Relaxed point defects in AgAlSeS (Cc)

Each is one defect in a periodic cell, named by the atoms that it adds and removes. Nearby atoms may have rearranged, and its site needn't be the most stable one. Unless it was free, the lattice is the bulk crystal's, which may come from another functional.

S in place of one Ag atom (Ag11Al12S13Se12, charge +1), relaxed in r2SCAN:
48
Lattice="-4.0534 8.3016 5.3069 8.3826 -4.1508 5.3117 8.2906 8.3016 0.0032" pbc="T T T"
Se 8.638 7.114 1.137
Se 4.433 3.01 1.344
Ag 6.381 7.01 2.466
Al 10.47 7.204 2.638
Al 6.422 3.134 2.676
Al 2.216 7.287 2.704
Al 6.361 11.325 2.665
Ag 2.308 2.923 2.897
Se 6.552 9.328 3.89
S 6.234 13.181 3.931
S 10.391 0.918 4.032
Se 6.531 1.134 3.984
S 6.185 4.965 3.983
Se 2.361 5.311 4.026
Se 10.597 5.263 4.014
S 10.312 9.012 4.015
S 1.936 9.123 4.01
S 8.535 -2.196 5.157
Ag 4.21 9.44 5.204
Ag 4.179 1.216 5.299
Al 8.526 1.15 5.264
Ag 12.606 1.219 5.327
Al 4.369 5.135 5.326
Al 12.599 5.077 5.306
Ag 0.025 5.293 5.328
Ag 8.297 5.352 5.32
Al 8.481 9.232 5.319
Al 4.391 13.369 5.295
Al 0.249 9.262 5.495
Se 12.863 7.118 6.54
Se 4.489 7.156 6.606
Se 8.656 11.234 6.581
S 4.174 11.549 6.622
S 8.54 -0.732 6.671
Se 8.577 3.035 6.721
S 4.185 3.334 6.695
S 12.434 3.324 6.728
S 0.037 7.416 6.726
S 8.298 7.455 6.727
Ag 10.572 7.092 7.925
Ag 6.363 11.335 7.903
Ag 2.235 7.039 8.021
Al 6.42 7.438 7.962
Al 10.601 11.387 7.969
Ag 6.298 3.027 8.073
Se 10.799 9.382 9.246
S 10.339 13.168 9.297
Se 6.5 5.454 9.464

S in place of one Al atom (Ag12Al11S13Se12, charge +2, atomic moments summing to 0.7 μB), loosely relaxed in r2SCAN:
48
Lattice="-4.0534 8.3016 5.3069 8.3826 -4.1508 5.3117 8.2906 8.3016 0.0032" pbc="T T T"
Se 4.413 3.004 1.291
Se 8.482 7.2 1.499
S 6.49 11.363 2.505
Ag 2.095 3.034 2.566
Al 2.204 7.269 2.643
Al 6.365 3.109 2.69
Ag 6.132 7.014 2.674
Al 10.538 7.378 2.72
Se 6.518 9.513 3.845
S 2.078 9.133 3.947
Se 6.494 1.089 3.969
S 6.214 4.92 4.042
Se 2.38 5.289 3.965
S 10.422 9.226 4.036
Se 10.705 5.425 4.102
S 6.267 13.568 4.364
Ag 8.525 -3.203 5.125
Ag 12.579 1.124 5.2
Al 8.477 0.978 5.278
Al 12.713 5.024 5.293
Al 4.357 5.136 5.3
Al 0.24 9.334 5.266
Al 8.585 9.404 5.308
Ag 4.208 9.512 5.335
Ag 4.283 1.124 5.43
Ag 8.369 5.195 5.388
Ag 0.192 5.415 5.422
Al 4.335 13.519 5.476
S 8.377 -1.063 6.461
Se 4.483 7.185 6.546
S 8.233 7.53 6.505
S 12.431 3.252 6.636
Se 8.564 2.879 6.698
S 4.161 3.341 6.659
Se 12.871 7.05 6.708
S 0.001 7.561 6.663
Se 8.596 11.328 6.687
S 4.172 11.631 6.72
Ag 2.183 7.097 7.901
Al 6.445 7.379 7.901
Ag 10.265 7.165 8.001
Al 10.626 11.439 7.968
Ag 6.218 2.953 8.065
Ag 6.318 11.404 8.091
Se 6.707 5.356 9.143
S 6.282 9.139 9.314
Se 10.865 9.437 9.253
S 10.479 13.267 9.298

Se in place of one Ag atom (Ag11Al12S12Se13, charge +1), loosely relaxed in r2SCAN:
48
Lattice="-4.0534 8.3016 5.3069 8.3826 -4.1508 5.3117 8.2906 8.3016 0.0032" pbc="T T T"
Se 8.628 7.083 1.195
Se 4.422 3 1.328
Ag 6.372 7.034 2.517
Al 6.405 3.128 2.67
Al 10.485 7.213 2.656
Al 2.228 7.287 2.695
Al 6.36 11.364 2.692
Ag 2.258 2.927 2.836
Se 6.558 9.359 3.909
S 10.372 0.874 4.039
Se 6.517 1.144 3.993
S 6.191 4.956 3.984
Se 2.369 5.304 4.01
Se 10.638 5.26 4.014
S 10.32 9.031 4.017
S 1.966 9.12 4.006
S 6.222 13.198 3.979
Se 8.43 -2.294 5.097
Ag 4.218 9.442 5.212
Al 8.51 1.137 5.275
Ag 4.174 1.208 5.309
Ag 12.578 1.214 5.32
Al 4.371 5.129 5.314
Al 12.612 5.096 5.342
Ag 0.05 5.288 5.329
Ag 8.318 5.375 5.296
Al 8.491 9.25 5.326
Al 4.385 13.361 5.332
Al 0.248 9.259 5.458
Se 4.505 7.148 6.584
Se 12.851 7.126 6.573
Se 8.663 11.245 6.61
S 4.175 11.534 6.644
S 8.459 -0.679 6.737
Se 8.611 3.057 6.679
S 4.194 3.334 6.695
S 12.459 3.32 6.726
S 0.026 7.423 6.706
S 8.307 7.466 6.718
Ag 10.548 7.107 7.945
Ag 6.361 11.305 7.934
Ag 6.334 2.964 8.025
Ag 2.233 7.117 7.953
Al 6.429 7.399 7.958
Al 10.625 11.384 7.972
Se 10.799 9.4 9.274
S 10.343 13.224 9.267
Se 6.557 5.376 9.376

Se in place of one Al atom (Ag12Al11S12Se13, charge +1), relaxed in r2SCAN:
48
Lattice="-4.0534 8.3016 5.3069 8.3826 -4.1508 5.3117 8.2906 8.3016 0.0032" pbc="T T T"
Se 4.44 3.002 1.308
Se 8.526 7.178 1.366
Ag 6.224 7.025 2.648
Ag 2.171 2.997 2.67
Al 6.385 3.13 2.683
Al 2.231 7.291 2.668
Al 10.526 7.321 2.677
Se 6.44 11.475 2.67
Se 6.549 1.13 3.972
S 6.201 4.934 4.038
Se 2.388 5.309 3.98
Se 10.663 5.329 3.984
S 2.06 9.105 4.017
S 10.338 9.143 4.011
Se 6.472 9.325 4.029
S 6.203 13.46 4.144
Ag 8.393 -3.048 5.214
Al 8.555 1.02 5.263
Ag 4.228 1.206 5.278
Ag 12.539 1.18 5.316
Al 4.355 5.146 5.324
Al 12.637 5.091 5.287
Ag 8.367 5.291 5.332
Al 0.222 9.309 5.324
Al 8.529 9.293 5.347
Ag 0.124 5.369 5.36
Ag 4.179 9.476 5.39
Al 4.3 13.493 5.38
S 8.516 -0.893 6.502
Se 8.644 2.961 6.641
Se 4.51 7.136 6.636
Se 12.683 7.144 6.58
S 8.312 7.466 6.646
Se 8.637 11.298 6.616
S 4.155 3.331 6.659
S 12.456 3.326 6.676
S 0.02 7.514 6.686
S 4.168 11.651 6.682
Ag 6.322 3.026 7.947
Ag 2.197 7.114 7.954
Ag 10.429 7.1 8.003
Al 6.484 7.315 7.971
Ag 6.347 11.318 7.951
Al 10.611 11.444 7.964
Se 6.661 5.322 9.261
S 6.338 9.156 9.276
Se 10.777 9.45 9.262
S 10.423 13.263 9.302

Ag in place of one S atom (Ag13Al12S11Se12, charge +1), relaxed in r2SCAN:
48
Lattice="-4.0534 8.3016 5.3069 8.3826 -4.1508 5.3117 8.2906 8.3016 0.0032" pbc="T T T"
Se 4.502 3.055 1.239
Ag 0.321 2.991 1.388
Se 8.512 7.053 1.386
Al 2.221 7.311 2.643
Al 6.384 11.509 2.624
Al 6.428 3.169 2.668
Ag 6.181 7.134 2.723
Al 10.525 7.261 2.655
Ag 2.665 2.919 3.043
Se 6.528 9.502 3.921
S 10.306 0.847 4.036
Se 6.496 1.174 3.992
S 6.202 4.973 4.025
Se 2.361 5.332 3.988
Se 10.66 5.305 4.002
S 2.047 9.127 3.986
S 10.272 9.084 3.989
S 6.183 13.315 3.975
Ag 8.395 -3.431 5.016
Ag 12.508 1.269 5.23
Al 8.457 1.001 5.345
Ag 4.155 1.22 5.275
Al 4.357 5.165 5.323
Al 12.634 5.165 5.335
Ag 0.03 5.344 5.303
Al 0.246 9.306 5.338
Al 8.45 9.317 5.327
Ag 4.221 9.466 5.285
Al 4.345 13.411 5.3
Ag 8.358 5.326 5.357
Se 4.489 7.16 6.624
Se 12.803 7.184 6.596
Se 8.635 11.312 6.603
Se 8.603 2.98 6.662
S 12.451 3.349 6.67
S 4.157 3.351 6.665
S 0.014 7.495 6.665
S 8.29 7.506 6.668
S 4.205 11.604 6.656
Ag 10.486 7.124 7.934
Ag 6.299 3.075 8.022
Ag 2.196 7.174 7.967
Al 6.448 7.365 7.965
Ag 6.369 11.297 7.979
Al 10.596 11.456 7.955
Se 6.639 5.405 9.331
Se 10.768 9.459 9.251
S 10.39 13.296 9.279

Ag in place of one S atom (Ag13Al12S11Se12, charge +3), loosely relaxed in r2SCAN:
48
Lattice="-4.0534 8.3016 5.3069 8.3826 -4.1508 5.3117 8.2906 8.3016 0.0032" pbc="T T T"
Se 4.429 3.07 1.226
Se 8.503 7.157 1.418
Al 6.36 3.226 2.562
Ag 6.124 6.876 2.574
Al 2.234 7.312 2.707
Al 10.52 7.304 2.691
Ag 2.702 2.871 3.121
Al 5.679 11.299 3.288
Se 6.717 9.31 3.765
Se 6.624 1.219 3.912
Se 2.373 5.3 3.976
Se 10.639 5.295 3.977
S 10.506 0.76 4.135
S 6.237 4.91 4.064
S 10.375 9.048 4.116
S 2.132 9.114 4.076
S 6.237 13.259 4.125
Al 8.713 1.814 4.817
Ag 4.485 9.585 5.123
Ag 6.799 -1.123 5.221
Ag 12.753 1.308 5.301
Ag 4.263 1.376 5.273
Al 12.566 5.124 5.347
Al 4.359 5.211 5.304
Al 0.254 9.321 5.329
Ag 0.167 5.326 5.424
Ag 8.394 5.276 5.399
Al 8.52 9.305 5.374
Al 4.387 13.505 5.41
Se 12.79 7.211 6.611
Se 4.524 7.257 6.558
S 4.16 3.423 6.698
S 12.417 3.355 6.691
S -0.014 7.52 6.665
S 8.303 7.471 6.654
Se 8.568 11.282 6.676
S 4.224 11.612 6.666
Se 8.55 2.989 6.807
Ag 2.207 7.078 7.721
Al 6.465 7.339 7.933
Al 10.59 11.409 7.934
Ag 6.174 2.989 8.142
Ag 10.334 7.089 8.075
Ag 6.301 11.201 8.141
Se 10.89 9.43 9.224
Se 6.684 5.376 9.268
S 10.345 13.253 9.293
Ag 4.382 4.812 10.15

Ag in place of one S atom (Ag13Al12S11Se12, charge -1), relaxed in r2SCAN:
48
Lattice="-4.0534 8.3016 5.3069 8.3826 -4.1508 5.3117 8.2906 8.3016 0.0032" pbc="T T T"
Se 4.207 3.008 1.382
Se 8.488 7.168 1.428
Al 6.241 3.268 2.589
Al 2.211 7.324 2.591
Al 10.549 7.373 2.66
Ag 6.145 7.318 2.757
Al 6.673 11.318 3.037
Ag 0.953 3.14 3.387
Se 6.511 1.323 3.884
Se 2.462 5.337 3.894
S 2.037 9.159 3.941
S 6.201 5.059 3.984
Se 10.744 5.407 4.002
S 10.388 9.155 4.025
S 6.101 13.331 4.056
Se 6.303 9.36 4.399
Al 8.644 0.847 4.974
Ag 0.089 5.368 5.169
Ag 12.398 1.073 5.27
Al 4.378 5.126 5.304
Ag 8.387 5.185 5.338
Al 8.503 9.228 5.309
Al 0.243 9.373 5.317
Al 4.279 13.518 5.332
Ag 4.295 0.971 5.358
Al 12.719 5.174 5.355
Ag 3.896 9.33 5.62
Ag 8.263 -1.149 6.279
Se 8.687 2.837 6.518
Se 8.707 11.303 6.527
S 4.186 3.269 6.599
S 12.451 3.307 6.599
S 8.447 7.398 6.633
S -0.005 7.502 6.584
S 4.054 11.691 6.622
Se 4.485 7.007 6.75
Se 13.074 7.061 6.753
Ag 6.34 11.619 7.73
Ag 6.393 2.967 7.899
Ag 10.683 7.214 7.897
Al 6.562 7.377 7.877
Al 10.63 11.471 7.908
Ag 2.104 7.295 8.025
S 6.417 9.354 8.924
Se 6.76 5.356 9.152
S 10.43 13.312 9.225
Se 10.71 9.525 9.281
Ag 4.466 4.799 10.122

Ag in place of one S atom (Ag13Al12S11Se12, charge -3), loosely relaxed in r2SCAN:
48
Lattice="-4.0534 8.3016 5.3069 8.3826 -4.1508 5.3117 8.2906 8.3016 0.0032" pbc="T T T"
Se 8.436 7.386 1.278
Se 4.319 3.022 1.359
Ag 1.585 2.898 2.594
Al 6.293 3.276 2.626
Al 10.462 7.359 2.573
Ag 6.143 7.253 2.688
Al 2.26 7.378 2.701
Al -1.135 3.445 2.846
Se 10.537 5.291 3.815
Se 6.719 1.426 3.933
S 6.296 5.094 4.039
Se 2.706 5.452 3.959
S 10.355 9.102 4.021
Se 6.517 9.57 3.964
S 2.12 9.191 4.08
S 6.132 13.47 4.15
Ag 0.413 4.486 4.601
Ag 4.421 0.966 5.105
Al 12.486 5.195 5.214
Ag 12.508 1.154 5.302
Al 8.468 9.252 5.276
Al 4.295 13.64 5.33
Al 4.499 5.236 5.417
Al 0.234 9.323 5.352
Ag 8.44 4.908 5.451
Ag 4.332 9.449 5.463
Ag 8.967 -2.494 5.616
Ag 6.698 -0.737 5.714
Al 9.06 0.098 5.986
S 8.235 7.375 6.523
S 4.122 3.325 6.586
S 12.4 3.383 6.58
Se 12.525 7.047 6.639
S -0.043 7.442 6.565
S 4.063 11.79 6.605
Se 8.762 2.584 6.719
Se 8.584 11.202 6.685
Se 4.456 7.136 6.836
Ag 6.327 2.899 7.791
Ag 6.162 11.177 7.901
Al 10.591 11.537 7.948
Ag 10.271 7.171 7.991
Al 6.527 7.336 8.011
Ag 1.942 7.433 8.177
Se 6.811 5.231 9.092
S 6.296 9.107 9.34
Se 10.732 9.545 9.25
S 10.326 13.342 9.265

Ag in place of one S atom (Ag13Al12S11Se12, charge +2, atomic moments summing to 0.5 μB), loosely relaxed in r2SCAN:
48
Lattice="-4.0534 8.3016 5.3069 8.3826 -4.1508 5.3117 8.2906 8.3016 0.0032" pbc="T T T"
Se 4.477 3.076 1.196
Se 8.54 7.079 1.384
Al 6.412 3.246 2.571
Ag 6.218 7.103 2.672
Al 2.251 7.268 2.666
Al 10.542 7.268 2.669
Al 6.214 11.446 2.842
Ag 2.636 2.882 2.993
Se 6.464 1.251 3.947
Se 6.569 9.433 3.95
S 6.214 4.977 4.012
S 14.444 4.991 4.024
Se 2.363 5.282 3.974
Se 10.644 5.288 4.001
S 2.071 9.099 3.989
S 10.286 9.076 4.002
S 6.237 13.331 4.013
Ag 8.448 -3.387 5.019
Al 8.519 1.167 5.177
Ag 12.546 1.274 5.186
Ag 4.106 1.28 5.296
Al 12.586 5.101 5.345
Al 4.357 5.159 5.299
Al 0.265 9.301 5.339
Ag 4.244 9.438 5.287
Al 4.381 13.437 5.326
Ag 8.354 5.275 5.371
Ag 0.093 5.358 5.362
Al 8.505 9.313 5.36
Ag 7.111 -1.028 5.624
Se 4.481 7.148 6.616
Se 12.75 7.16 6.628
S 8.292 7.476 6.649
Se 8.661 11.313 6.63
S 4.228 11.605 6.631
Se 8.607 2.932 6.711
S 12.465 3.304 6.678
S 4.195 3.375 6.687
S 0.038 7.507 6.69
Al 6.452 7.337 7.936
Ag 2.228 7.189 8.004
Ag 6.389 11.298 7.963
Al 10.635 11.461 7.954
Ag 6.309 3.106 8.062
Ag 10.367 7.14 8.052
Se 10.826 9.471 9.244
Se 6.67 5.407 9.323
S 6.306 9.143 9.297

Ag in place of one S atom (Ag13Al12S11Se12, charge -2, atomic moments summing to 0.5 μB), loosely relaxed in r2SCAN:
48
Lattice="-4.0534 8.3016 5.3069 8.3826 -4.1508 5.3117 8.2906 8.3016 0.0032" pbc="T T T"
Se 8.499 7.354 1.222
Se 4.241 3.004 1.395
Ag 1.569 3.053 2.577
Al 6.254 3.276 2.638
Ag 6.206 7.217 2.594
Al 10.491 7.34 2.571
Al 2.255 7.382 2.712
Al 7.239 11.599 2.872
Se 10.57 5.281 3.816
Se 6.726 1.383 3.886
S 6.272 5.094 4.021
Se 2.655 5.456 3.991
S 10.351 9.128 3.966
Se 6.538 9.511 3.971
S 6.179 13.381 4.049
S 2.088 9.202 4.075
Ag 0.352 4.551 4.719
Ag 4.394 0.986 5.085
Al 12.514 5.184 5.224
Ag 12.598 1.155 5.342
Al 8.501 9.208 5.29
Al 4.354 13.59 5.29
Ag 8.435 4.937 5.386
Al 4.487 5.23 5.414
Al 0.225 9.303 5.374
Ag 4.322 9.451 5.459
Ag 8.78 -2.406 5.599
Ag 6.659 -0.67 5.744
Al 9.013 0.266 5.878
S 8.263 7.334 6.548
S 4.137 3.313 6.578
S 12.399 3.38 6.601
Se 12.557 7.052 6.642
S -0.019 7.409 6.561
S 4.026 11.768 6.587
Se 8.728 2.641 6.73
Se 8.579 11.157 6.706
Se 4.472 7.143 6.821
Ag 6.315 2.98 7.871
Ag 6.114 11.185 7.909
Al 10.605 11.523 7.938
Ag 10.3 7.201 8.019
Al 6.531 7.329 8.012
Ag 1.961 7.361 8.17
Se 6.705 5.276 9.225
Se 10.776 9.534 9.242
S 10.362 13.312 9.288
S 6.363 9.114 9.352

Ag in place of one S atom (Ag13Al12S11Se12, charge -4, atomic moments summing to 0.5 μB), relaxed in r2SCAN:
48
Lattice="-4.0534 8.3016 5.3069 8.3826 -4.1508 5.3117 8.2906 8.3016 0.0032" pbc="T T T"
Se 8.445 7.308 1.274
Se 4.291 3.069 1.389
Ag 1.673 2.692 2.565
Al 6.278 3.3 2.634
Al 10.467 7.314 2.56
Ag 6.157 7.218 2.652
Al 2.229 7.515 2.696
Al 7.299 11.446 2.739
Se 10.587 5.215 3.72
Se 6.728 1.437 3.902
Se 2.674 5.583 3.98
Se 6.452 9.463 4.041
S 6.292 5.095 4.057
S 10.372 8.969 4.094
S 2.115 9.282 4.138
S 6.109 13.328 4.063
Ag 0.443 4.393 4.394
Ag 4.433 1.064 5.144
Al 12.492 5.199 5.181
Ag 12.462 1.197 5.309
Al 8.46 9.238 5.283
Al 4.332 13.605 5.279
Ag 8.54 5.098 5.441
Al 4.477 5.25 5.399
Al 0.203 9.368 5.371
Ag 4.295 9.424 5.596
Ag 8.784 -2.52 5.678
Ag 6.674 -0.618 5.723
Al 9.089 0.101 6.125
S 4.147 3.343 6.598
S 12.402 3.424 6.592
Se 12.508 7.054 6.59
S 8.25 7.403 6.587
S -0.04 7.472 6.563
Se 8.611 11.24 6.612
S 4.028 11.795 6.593
Se 8.767 2.803 6.692
Se 4.452 7.102 6.877
Ag 6.152 11.078 7.776
Ag 6.391 2.869 7.876
Al 10.586 11.542 7.918
Ag 10.314 7.23 8.025
Al 6.523 7.336 8.042
Ag 1.913 7.439 8.2
Se 6.75 5.25 9.163
S 10.339 13.342 9.24
S 6.288 9.117 9.32
Se 10.707 9.583 9.269

Ag in place of one Se atom (Ag13Al12S12Se11, charge -1), loosely relaxed in r2SCAN:
48
Lattice="-4.0534 8.3016 5.3069 8.3826 -4.1508 5.3117 8.2906 8.3016 0.0032" pbc="T T T"
Se 8.709 7.006 1.131
Se 4.412 2.993 1.325
Ag 6.221 6.77 2.135
Al 6.378 11.342 2.214
Al 6.427 3.153 2.592
Ag 2.067 2.955 2.663
Al 10.525 7.305 2.66
Al 2.214 7.37 2.716
Ag 6.849 9.217 3.471
S 6.237 13.064 3.824
S 6.252 5.005 3.934
Se 2.431 5.319 3.949
Se 10.606 5.311 3.949
Se 6.543 1.249 3.984
S 10.076 9.085 3.971
S 2.168 9.061 4.188
Ag 3.99 1.45 5.061
Al 8.586 1.151 5.249
Ag 0.015 5.369 5.208
Al 4.455 13.306 5.164
Al 4.415 5.185 5.292
Al 12.612 5.251 5.264
Al 0.225 9.277 5.305
Ag 12.559 1.192 5.35
Ag 8.326 5.448 5.364
Al 8.274 9.184 5.568
Ag 5.64 9.514 5.781
Ag 15.566 5.036 6.144
Se 12.649 7.374 6.358
S 8.438 -0.667 6.478
S 4.177 11.519 6.523
Se 8.647 3.099 6.647
S 12.366 3.424 6.614
Se 4.612 7.153 6.635
Se 8.783 11.329 6.578
S 4.297 3.384 6.672
S 0.056 7.47 6.699
S 8.487 7.383 6.959
Ag 6.445 11.382 7.841
Ag 2.305 7.256 7.928
Al 10.707 11.5 7.945
Al 6.54 7.225 8.098
Ag 6.443 3.008 8.176
Ag 10.752 7 8.151
S 6.359 9.215 9.234
S 10.391 13.346 9.231
Se 10.807 9.499 9.261
Se 6.516 5.317 9.509

Ag in place of one Se atom (Ag13Al12S12Se11, charge -3), loosely relaxed in r2SCAN:
48
Lattice="-4.0534 8.3016 5.3069 8.3826 -4.1508 5.3117 8.2906 8.3016 0.0032" pbc="T T T"
Se 8.662 6.961 1.12
Se 4.472 2.952 1.333
S -0.23 3.285 1.51
S 4.209 7.66 1.536
Ag 2.061 2.947 2.565
Al 10.543 7.201 2.567
Al 2.292 7.325 2.69
Al 6.431 3.081 2.754
Al 5.912 11.436 2.917
Ag 7.42 6.909 3.402
S -2.053 5.193 3.858
Se 10.675 5.216 3.944
Se 2.405 5.298 3.943
S 10.374 9.019 3.893
Ag 6.219 9.191 3.909
Se 6.537 1.094 4.044
S 1.977 9.067 4.04
S 10.326 0.721 4.12
S 6.134 4.845 4.119
Ag 3.985 10.608 4.559
Ag 4.123 1.514 5.148
Al 8.392 8.726 5.058
Al 4.347 13.085 5.103
Ag 0.046 5.156 5.278
Al 12.625 5.217 5.324
Al 0.182 9.24 5.347
Al 8.479 0.847 5.434
Al 4.319 5.234 5.359
Ag 8.128 -3.031 5.522
Ag 12.419 1.366 5.454
Ag 8.422 5.277 5.481
Se 12.829 7.362 6.268
Se 8.622 11.024 6.348
Se 4.661 7.323 6.473
Se 8.732 2.918 6.621
S 0.1 7.388 6.645
S 4.064 3.456 6.724
S 8.466 7.363 6.964
S 4.29 11.696 7.044
Ag 6.362 3.194 7.866
Ag 2.409 7.192 7.856
Ag 10.781 7.449 7.896
Al 10.4 11.51 7.902
Al 6.507 7.247 8.036
Ag 6.604 11.115 8.003
S 10.349 13.369 9.217
Se 6.495 5.313 9.437
Se 10.6 9.684 9.358

Ag in place of one Se atom (Ag13Al12S12Se11, charge -2, atomic moments summing to 0.5 μB), relaxed in r2SCAN:
48
Lattice="-4.0534 8.3016 5.3069 8.3826 -4.1508 5.3117 8.2906 8.3016 0.0032" pbc="T T T"
Se 8.681 7.201 1.181
Se 4.4 2.955 1.327
S 4.179 7.602 1.49
Ag 2.009 2.955 2.635
Al 10.606 7.258 2.609
Al 6.373 3.099 2.691
Al 2.283 7.315 2.676
Al 5.97 11.392 2.875
Ag 7.4 6.962 3.44
Se 6.58 1.076 3.93
Se 10.652 5.228 3.914
Se 2.395 5.306 3.97
S 1.963 9.096 4.012
S 10.442 9.052 3.951
S 6.164 13.415 3.953
S 10.317 0.746 4.097
S 6.163 4.846 4.076
Ag 6.228 9.228 4.061
Ag 4.022 10.548 4.602
Al 8.446 8.793 5.086
Ag 4.264 1.461 5.162
Ag 0.036 5.12 5.331
Al 4.342 5.214 5.346
Al 12.597 5.166 5.312
Al 0.159 9.248 5.326
Al 4.365 13.439 5.303
Ag 8.137 -2.839 5.35
Al 8.461 0.882 5.411
Ag 12.463 1.301 5.43
Ag 8.42 5.249 5.445
Se 12.791 7.309 6.309
Se 4.661 7.328 6.425
Se 8.642 10.996 6.433
S 0.114 7.392 6.628
Se 8.68 2.916 6.657
S 4.108 3.426 6.717
S 8.116 -0.824 6.845
S 4.209 11.748 6.834
S 8.448 7.348 6.917
Ag 2.43 7.094 7.823
Ag 10.715 7.259 7.913
Ag 6.502 11.147 7.946
Al 10.475 11.428 7.921
Ag 6.347 3.118 7.963
Al 6.49 7.266 8.002
S 10.336 13.287 9.224
Se 6.488 5.328 9.398
Se 10.708 9.514 9.354

Ag in place of one Se atom (Ag13Al12S12Se11, charge -4, atomic moments summing to 0.5 μB), relaxed in r2SCAN:
48
Lattice="-4.0534 8.3016 5.3069 8.3826 -4.1508 5.3117 8.2906 8.3016 0.0032" pbc="T T T"
Se 8.901 6.991 1.019
Ag 7.001 9.02 1.173
Se 4.43 2.954 1.319
Ag 2.007 2.966 2.575
Al 10.642 7.187 2.63
Al 6.041 11.331 2.567
Al 6.389 3.131 2.695
Al 2.186 7.296 2.683
Ag 7.49 6.965 3.254
Ag 6.336 9.252 3.814
S 6.235 13.351 3.768
Se 6.554 1.13 3.947
S 10.323 9.038 3.88
S 6.155 4.902 4.044
Se 2.364 5.292 3.992
Se 10.852 5.255 4.032
S 1.99 9.065 4.051
Ag 4.185 10.57 4.569
Ag 4.118 1.594 5.004
Al 8.33 8.775 5.124
Al 4.449 13.202 5.14
Ag -0.037 5.127 5.308
Al 4.344 5.228 5.342
Ag 8.5 5.332 5.317
Al 0.154 9.236 5.316
Al 8.5 0.975 5.355
Ag 12.452 1.243 5.383
Al 12.881 5.232 5.551
Se 12.644 7.501 6.258
Se 8.683 11.022 6.417
Se 4.662 7.297 6.478
Se 8.612 3.012 6.622
S 8.223 -0.775 6.651
S 4.167 3.434 6.697
S 0.167 7.397 6.65
S 12.423 3.349 6.792
S 4.24 11.731 6.911
S 8.446 7.324 6.955
Ag 2.439 7.106 7.885
Ag 6.576 11.303 7.944
Al 10.504 11.515 7.9
Al 6.497 7.242 8.047
Ag 10.708 7.268 8.028
Ag 6.359 3.211 8.056
S 6.27 9.133 9.311
S 10.462 13.303 9.265
Se 10.726 9.6 9.354
Se 6.433 5.384 9.539

Ag in place of one Al atom (Ag13Al11S12Se12, charge -2), loosely relaxed in r2SCAN:
48
Lattice="-4.0534 8.3016 5.3069 8.3826 -4.1508 5.3117 8.2906 8.3016 0.0032" pbc="T T T"
Se 4.445 3.011 1.321
Se 8.449 7.231 1.386
Ag 2.127 3.01 2.628
Al 6.4 3.159 2.681
Al 2.238 7.297 2.673
Al 10.462 7.336 2.66
Ag 6.442 11.523 2.653
Ag 6.161 7.132 2.783
Se 10.617 5.267 3.848
Se 6.602 1.188 3.979
Se 2.4 5.315 4.003
S 10.295 9.136 3.993
S 6.194 4.946 4.054
S 2.082 9.078 4.073
Se 6.479 9.333 4.113
S 6.233 13.472 4.192
Ag 8.307 -2.981 5.221
Al 8.631 0.97 5.28
Ag 4.226 1.135 5.253
Ag 12.554 1.181 5.281
Al 12.546 5.167 5.279
Ag 8.408 5.293 5.332
Al 8.444 9.203 5.309
Al 0.228 9.31 5.339
Al 4.393 13.569 5.347
Al 4.357 5.131 5.355
Ag 0.114 5.374 5.401
Ag 4.245 9.47 5.429
S 8.535 -0.842 6.471
Se 12.667 7.124 6.486
Se 8.659 2.962 6.642
S 4.164 3.293 6.646
S 12.422 3.329 6.642
Se 8.7 11.243 6.558
S 4.124 11.705 6.647
Se 4.491 7.078 6.722
S 8.366 7.421 6.715
S 0.014 7.551 6.738
Ag 6.358 11.293 7.757
Ag 6.3 2.988 8.002
Ag 10.552 7.034 7.958
Al 6.515 7.304 7.984
Al 10.608 11.397 7.956
Ag 2.17 7.124 8.068
S 6.371 9.206 9.195
Se 6.674 5.321 9.284
Se 10.806 9.433 9.268
S 10.358 13.204 9.287

Ag in place of one Al atom (Ag13Al11S12Se12, charge -1, atomic moments summing to 0.8 μB), relaxed in r2SCAN:
48
Lattice="-4.0534 8.3016 5.3069 8.3826 -4.1508 5.3117 8.2906 8.3016 0.0032" pbc="T T T"
Se 4.457 3.007 1.324
Se 8.473 7.21 1.366
Ag 2.164 3.009 2.64
Al 6.416 3.144 2.678
Ag 6.2 7.083 2.737
Al 2.242 7.3 2.677
Al 10.479 7.32 2.657
Ag 6.422 11.494 2.706
Se 10.643 5.277 3.881
Se 6.595 1.177 4.003
S 6.209 4.934 4.049
Se 2.396 5.32 4.006
S 10.306 9.128 3.998
S 2.08 9.101 4.053
Se 6.467 9.295 4.069
S 6.2 13.505 4.119
Ag 8.33 -2.955 5.256
Al 8.62 0.97 5.313
Ag 4.205 1.11 5.251
Ag 12.545 1.179 5.291
Al 4.364 5.125 5.34
Al 12.582 5.14 5.29
Ag 8.415 5.283 5.331
Al 8.451 9.23 5.309
Al 0.234 9.312 5.339
Al 4.365 13.549 5.321
Ag 0.069 5.383 5.356
Ag 4.242 9.429 5.436
S 8.524 -0.838 6.544
Se 12.673 7.118 6.534
S 4.164 3.286 6.636
Se 8.683 11.267 6.552
S 4.143 11.683 6.628
Se 8.661 2.968 6.652
S 12.442 3.324 6.658
Se 4.488 7.083 6.71
S 8.332 7.432 6.688
S 0.021 7.53 6.718
Ag 6.354 11.303 7.787
Ag 10.501 7.052 7.931
Ag 6.31 3.066 7.985
Al 6.502 7.32 7.99
Al 10.607 11.417 7.95
Ag 2.172 7.144 8.065
S 6.354 9.204 9.22
Se 6.661 5.344 9.303
Se 10.781 9.438 9.25
S 10.389 13.226 9.295
